Relaxed structures from a DFT study of CH3CH2OH adsorbed on Ir(111)

They can include metastable forms and reference structures, such as a clean host or a free molecule. Learned potentials proposed many of the starting structures, and made any amorphous part.

A slab (C2H6Ir96O), relaxed in rev-vdW-DF2 with the first 64 atoms held:
105
Lattice="10.9144 0 0 -5.4572 9.4522 0 0 0 30" pbc="T T F"
Ir 1.364 0.788 6
Ir 4.093 0.788 6
Ir 6.822 0.788 6
Ir 9.55 0.788 6
Ir 0 3.151 6
Ir 2.729 3.151 6
Ir 5.457 3.151 6
Ir 8.186 3.151 6
Ir -1.364 5.514 6
Ir 1.364 5.514 6
Ir 4.093 5.514 6
Ir 6.822 5.514 6
Ir -2.729 7.877 6
Ir 0 7.877 6
Ir 2.729 7.877 6
Ir 5.457 7.877 6
Ir 0 0 8.228
Ir 2.729 0 8.228
Ir 5.457 0 8.228
Ir 8.186 0 8.228
Ir -1.364 2.363 8.228
Ir 1.364 2.363 8.228
Ir 4.093 2.363 8.228
Ir 6.822 2.363 8.228
Ir -2.729 4.726 8.228
Ir 0 4.726 8.228
Ir 2.729 4.726 8.228
Ir 5.457 4.726 8.228
Ir -4.093 7.089 8.228
Ir -1.364 7.089 8.228
Ir 1.364 7.089 8.228
Ir 4.093 7.089 8.228
Ir 0 1.575 10.456
Ir 2.729 1.575 10.456
Ir 5.457 1.575 10.456
Ir 8.186 1.575 10.456
Ir -1.364 3.938 10.456
Ir 1.364 3.938 10.456
Ir 4.093 3.938 10.456
Ir 6.822 3.938 10.456
Ir -2.729 6.301 10.456
Ir 0 6.301 10.456
Ir 2.729 6.301 10.456
Ir 5.457 6.301 10.456
Ir -4.093 8.665 10.456
Ir -1.364 8.665 10.456
Ir 1.364 8.665 10.456
Ir 4.093 8.665 10.456
Ir 1.364 0.788 12.684
Ir 4.093 0.788 12.684
Ir 6.822 0.788 12.684
Ir 9.55 0.788 12.684
Ir 0 3.151 12.684
Ir 2.729 3.151 12.684
Ir 5.457 3.151 12.684
Ir 8.186 3.151 12.684
Ir -1.364 5.514 12.684
Ir 1.364 5.514 12.684
Ir 4.093 5.514 12.684
Ir 6.822 5.514 12.684
Ir -2.729 7.877 12.684
Ir 0 7.877 12.684
Ir 2.729 7.877 12.684
Ir 5.457 7.877 12.684
Ir -1.362 2.361 14.901
Ir 1.368 2.36 14.901
Ir 4.099 2.363 14.902
Ir 6.826 2.37 14.923
Ir 0.004 4.724 14.898
Ir 2.731 4.726 14.896
Ir 5.465 4.721 14.92
Ir 8.182 4.719 14.922
Ir -4.09 7.084 14.902
Ir -1.36 7.085 14.897
Ir 1.369 7.087 14.901
Ir 4.095 7.087 14.897
Ir 2.732 9.45 14.899
Ir -5.452 9.45 14.902
Ir -2.726 9.45 14.903
Ir 0.005 9.451 14.898
Ir 0.013 1.568 17.086
Ir 2.741 1.567 17.085
Ir 5.459 1.555 17.078
Ir 8.21 1.551 17.081
Ir -1.33 3.928 17.08
Ir 1.379 3.932 17.083
Ir 4.085 3.929 17.083
Ir 6.842 3.927 17.137
Ir -2.711 6.312 17.077
Ir 0.012 6.295 17.083
Ir 2.739 6.295 17.084
Ir 5.461 6.313 17.084
Ir -4.08 8.658 17.085
Ir -1.351 8.656 17.084
Ir 1.376 8.657 17.083
Ir 4.106 8.655 17.084
O 6.686 3.916 19.367
H 5.823 4.371 19.477
H -3.082 5.617 19.809
H -2.297 4.026 20.003
C 7.691 4.589 20.188
C 7.27 4.56 21.64
H 6.335 5.12 21.795
H 7.129 3.529 21.99
H -2.866 5.035 22.254

A slab (C2H6Ir96O), relaxed in rev-vdW-DF2 with the first 64 atoms held:
105
Lattice="10.9144 0 0 -5.4572 9.4522 0 0 0 30" pbc="T T F"
Ir 1.364 0.788 6
Ir 4.093 0.788 6
Ir 6.822 0.788 6
Ir 9.55 0.788 6
Ir 0 3.151 6
Ir 2.729 3.151 6
Ir 5.457 3.151 6
Ir 8.186 3.151 6
Ir -1.364 5.514 6
Ir 1.364 5.514 6
Ir 4.093 5.514 6
Ir 6.822 5.514 6
Ir -2.729 7.877 6
Ir 0 7.877 6
Ir 2.729 7.877 6
Ir 5.457 7.877 6
Ir 0 0 8.228
Ir 2.729 0 8.228
Ir 5.457 0 8.228
Ir 8.186 0 8.228
Ir -1.364 2.363 8.228
Ir 1.364 2.363 8.228
Ir 4.093 2.363 8.228
Ir 6.822 2.363 8.228
Ir -2.729 4.726 8.228
Ir 0 4.726 8.228
Ir 2.729 4.726 8.228
Ir 5.457 4.726 8.228
Ir -4.093 7.089 8.228
Ir -1.364 7.089 8.228
Ir 1.364 7.089 8.228
Ir 4.093 7.089 8.228
Ir 0 1.575 10.456
Ir 2.729 1.575 10.456
Ir 5.457 1.575 10.456
Ir 8.186 1.575 10.456
Ir -1.364 3.938 10.456
Ir 1.364 3.938 10.456
Ir 4.093 3.938 10.456
Ir 6.822 3.938 10.456
Ir -2.729 6.301 10.456
Ir 0 6.301 10.456
Ir 2.729 6.301 10.456
Ir 5.457 6.301 10.456
Ir -4.093 8.665 10.456
Ir -1.364 8.665 10.456
Ir 1.364 8.665 10.456
Ir 4.093 8.665 10.456
Ir 1.364 0.788 12.684
Ir 4.093 0.788 12.684
Ir 6.822 0.788 12.684
Ir 9.55 0.788 12.684
Ir 0 3.151 12.684
Ir 2.729 3.151 12.684
Ir 5.457 3.151 12.684
Ir 8.186 3.151 12.684
Ir -1.364 5.514 12.684
Ir 1.364 5.514 12.684
Ir 4.093 5.514 12.684
Ir 6.822 5.514 12.684
Ir -2.729 7.877 12.684
Ir 0 7.877 12.684
Ir 2.729 7.877 12.684
Ir 5.457 7.877 12.684
Ir -1.358 2.359 14.894
Ir 1.368 2.359 14.895
Ir 4.098 2.362 14.901
Ir 6.826 2.361 14.902
Ir -2.721 4.724 14.901
Ir 0.004 4.728 14.921
Ir 2.729 4.723 14.901
Ir 5.461 4.722 14.902
Ir -4.088 7.086 14.9
Ir -1.351 7.081 14.924
Ir 1.362 7.08 14.921
Ir 4.097 7.087 14.897
Ir -5.453 9.45 14.9
Ir -2.725 9.449 14.9
Ir 0.004 9.448 14.899
Ir 2.733 9.448 14.9
Ir 0.013 1.567 17.083
Ir 2.74 1.569 17.083
Ir 5.47 1.571 17.083
Ir 8.2 1.57 17.084
Ir -1.364 3.917 17.082
Ir 1.388 3.912 17.081
Ir 4.105 3.931 17.086
Ir 6.835 3.931 17.085
Ir -2.733 6.291 17.081
Ir 0.013 6.304 17.142
Ir 2.76 6.292 17.079
Ir 5.47 6.295 17.084
Ir -4.082 8.658 17.083
Ir -1.361 8.676 17.081
Ir 1.382 8.676 17.079
Ir 4.107 8.657 17.083
H -0.207 5.147 19.423
O -0.054 6.117 19.396
H 1.173 8.521 19.646
H 2.024 6.159 19.695
C 1.102 6.442 20.238
C 1.07 7.912 20.563
H 1.017 5.82 21.144
H 0.13 8.191 21.058
H 1.915 8.162 21.221

A slab (C2H6Ir96O), relaxed in rev-vdW-DF2 with the first 64 atoms held:
105
Lattice="10.9144 0 0 -5.4572 9.4522 0 0 0 30" pbc="T T F"
Ir 1.364 0.788 6
Ir 4.093 0.788 6
Ir 6.822 0.788 6
Ir 9.55 0.788 6
Ir 0 3.151 6
Ir 2.729 3.151 6
Ir 5.457 3.151 6
Ir 8.186 3.151 6
Ir -1.364 5.514 6
Ir 1.364 5.514 6
Ir 4.093 5.514 6
Ir 6.822 5.514 6
Ir -2.729 7.877 6
Ir 0 7.877 6
Ir 2.729 7.877 6
Ir 5.457 7.877 6
Ir 0 0 8.228
Ir 2.729 0 8.228
Ir 5.457 0 8.228
Ir 8.186 0 8.228
Ir -1.364 2.363 8.228
Ir 1.364 2.363 8.228
Ir 4.093 2.363 8.228
Ir 6.822 2.363 8.228
Ir -2.729 4.726 8.228
Ir 0 4.726 8.228
Ir 2.729 4.726 8.228
Ir 5.457 4.726 8.228
Ir -4.093 7.089 8.228
Ir -1.364 7.089 8.228
Ir 1.364 7.089 8.228
Ir 4.093 7.089 8.228
Ir 0 1.575 10.456
Ir 2.729 1.575 10.456
Ir 5.457 1.575 10.456
Ir 8.186 1.575 10.456
Ir -1.364 3.938 10.456
Ir 1.364 3.938 10.456
Ir 4.093 3.938 10.456
Ir 6.822 3.938 10.456
Ir -2.729 6.301 10.456
Ir 0 6.301 10.456
Ir 2.729 6.301 10.456
Ir 5.457 6.301 10.456
Ir -4.093 8.665 10.456
Ir -1.364 8.665 10.456
Ir 1.364 8.665 10.456
Ir 4.093 8.665 10.456
Ir 1.364 0.788 12.684
Ir 4.093 0.788 12.684
Ir 6.822 0.788 12.684
Ir 9.55 0.788 12.684
Ir 0 3.151 12.684
Ir 2.729 3.151 12.684
Ir 5.457 3.151 12.684
Ir 8.186 3.151 12.684
Ir -1.364 5.514 12.684
Ir 1.364 5.514 12.684
Ir 4.093 5.514 12.684
Ir 6.822 5.514 12.684
Ir -2.729 7.877 12.684
Ir 0 7.877 12.684
Ir 2.729 7.877 12.684
Ir 5.457 7.877 12.684
Ir -1.359 2.36 14.897
Ir 1.368 2.361 14.898
Ir 4.098 2.361 14.902
Ir 6.825 2.361 14.902
Ir -2.723 4.725 14.9
Ir 0.004 4.733 14.923
Ir 2.73 4.725 14.902
Ir 5.461 4.722 14.901
Ir -4.088 7.087 14.899
Ir -1.352 7.084 14.924
Ir 1.363 7.084 14.92
Ir 4.097 7.087 14.898
Ir -5.453 9.45 14.9
Ir -2.725 9.45 14.898
Ir 0.005 9.448 14.9
Ir 2.734 9.449 14.896
Ir 0.012 1.567 17.083
Ir 2.741 1.568 17.083
Ir 5.47 1.569 17.085
Ir 8.199 1.567 17.084
Ir -1.361 3.916 17.079
Ir 1.389 3.914 17.081
Ir 4.105 3.931 17.086
Ir 6.833 3.929 17.084
Ir -2.738 6.291 17.08
Ir 0.009 6.29 17.141
Ir 2.76 6.293 17.079
Ir 5.469 6.295 17.083
Ir -4.082 8.659 17.083
Ir -1.357 8.678 17.083
Ir 1.381 8.674 17.08
Ir 4.105 8.657 17.082
O 0.146 6.363 19.381
H 0.041 7.315 19.585
H -2.617 6.312 19.666
H -0.79 4.593 19.783
C -0.679 5.564 20.29
C -2.013 6.204 20.586
H -1.895 7.201 21.04
H -0.078 5.418 21.202
H -2.58 5.573 21.287

A slab (C2H6Ir96O), relaxed in rev-vdW-DF2 with the first 64 atoms held:
105
Lattice="10.9144 0 0 -5.4572 9.4522 0 0 0 30" pbc="T T F"
Ir 1.364 0.788 6
Ir 4.093 0.788 6
Ir 6.822 0.788 6
Ir 9.55 0.788 6
Ir 0 3.151 6
Ir 2.729 3.151 6
Ir 5.457 3.151 6
Ir 8.186 3.151 6
Ir -1.364 5.514 6
Ir 1.364 5.514 6
Ir 4.093 5.514 6
Ir 6.822 5.514 6
Ir -2.729 7.877 6
Ir 0 7.877 6
Ir 2.729 7.877 6
Ir 5.457 7.877 6
Ir 0 0 8.228
Ir 2.729 0 8.228
Ir 5.457 0 8.228
Ir 8.186 0 8.228
Ir -1.364 2.363 8.228
Ir 1.364 2.363 8.228
Ir 4.093 2.363 8.228
Ir 6.822 2.363 8.228
Ir -2.729 4.726 8.228
Ir 0 4.726 8.228
Ir 2.729 4.726 8.228
Ir 5.457 4.726 8.228
Ir -4.093 7.089 8.228
Ir -1.364 7.089 8.228
Ir 1.364 7.089 8.228
Ir 4.093 7.089 8.228
Ir 0 1.575 10.456
Ir 2.729 1.575 10.456
Ir 5.457 1.575 10.456
Ir 8.186 1.575 10.456
Ir -1.364 3.938 10.456
Ir 1.364 3.938 10.456
Ir 4.093 3.938 10.456
Ir 6.822 3.938 10.456
Ir -2.729 6.301 10.456
Ir 0 6.301 10.456
Ir 2.729 6.301 10.456
Ir 5.457 6.301 10.456
Ir -4.093 8.665 10.456
Ir -1.364 8.665 10.456
Ir 1.364 8.665 10.456
Ir 4.093 8.665 10.456
Ir 1.364 0.788 12.684
Ir 4.093 0.788 12.684
Ir 6.822 0.788 12.684
Ir 9.55 0.788 12.684
Ir 0 3.151 12.684
Ir 2.729 3.151 12.684
Ir 5.457 3.151 12.684
Ir 8.186 3.151 12.684
Ir -1.364 5.514 12.684
Ir 1.364 5.514 12.684
Ir 4.093 5.514 12.684
Ir 6.822 5.514 12.684
Ir -2.729 7.877 12.684
Ir 0 7.877 12.684
Ir 2.729 7.877 12.684
Ir 5.457 7.877 12.684
Ir -1.361 2.36 14.898
Ir 1.369 2.362 14.901
Ir 4.097 2.361 14.902
Ir 6.827 2.36 14.895
Ir -2.725 4.728 14.918
Ir 0.001 4.725 14.903
Ir 2.733 4.723 14.902
Ir 5.464 4.724 14.901
Ir -4.082 7.081 14.923
Ir -1.369 7.08 14.924
Ir 1.368 7.087 14.899
Ir 4.097 7.087 14.897
Ir -5.454 9.449 14.898
Ir -2.725 9.448 14.901
Ir 0.004 9.448 14.897
Ir 2.733 9.449 14.901
Ir 0.011 1.568 17.083
Ir 2.742 1.57 17.084
Ir 5.471 1.569 17.084
Ir 8.198 1.569 17.083
Ir -1.342 3.915 17.08
Ir 1.376 3.931 17.085
Ir 4.104 3.93 17.085
Ir 6.821 3.918 17.081
Ir -2.713 6.301 17.139
Ir 0.032 6.293 17.082
Ir 2.741 6.295 17.083
Ir 5.449 6.289 17.084
Ir -4.09 8.677 17.08
Ir -1.343 8.673 17.078
Ir 1.377 8.658 17.083
Ir 4.104 8.658 17.084
O -2.774 6.154 19.368
H 7.328 5.612 19.478
H -3.707 7.984 19.797
H -1.94 7.889 20.033
C -2.888 7.356 20.193
C -3.105 6.969 21.638
H 6.86 6.428 21.767
H -2.284 6.338 22.006
H -3.153 7.877 22.255
